Relaxed point defects in FeNi2Rh3 (Cmmm)

Each is one defect in a periodic cell, named by the atoms that it adds and removes. Nearby atoms may have rearranged, and its site needn't be the most stable one. Unless it was free, the lattice is the bulk crystal's, which may come from another functional.

One interstitial H atom (Fe2HNi4Rh6, net moment 14.5 μB), relaxed in r2SCAN with the lattice free:
13
Lattice="3.7963 0.0006 3.5819 0 0 7.1639 5.6936 -5.6832 3.5819" pbc="T T T"
Rh 5.691 -3.773 5.353
H 1.893 -1.868 5.353
Rh 3.81 -1.934 5.353
Ni 7.583 -3.803 7.141
Ni 5.686 -1.902 7.104
Rh 7.589 -5.669 8.935
Rh 5.679 -3.808 8.935
Rh 3.766 -1.925 8.935
Rh 1.883 -0.005 8.935
Fe 9.481 -5.68 10.725
Ni 7.583 -3.803 10.729
Ni 5.686 -1.902 10.766
Fe 9.481 -5.68 14.308
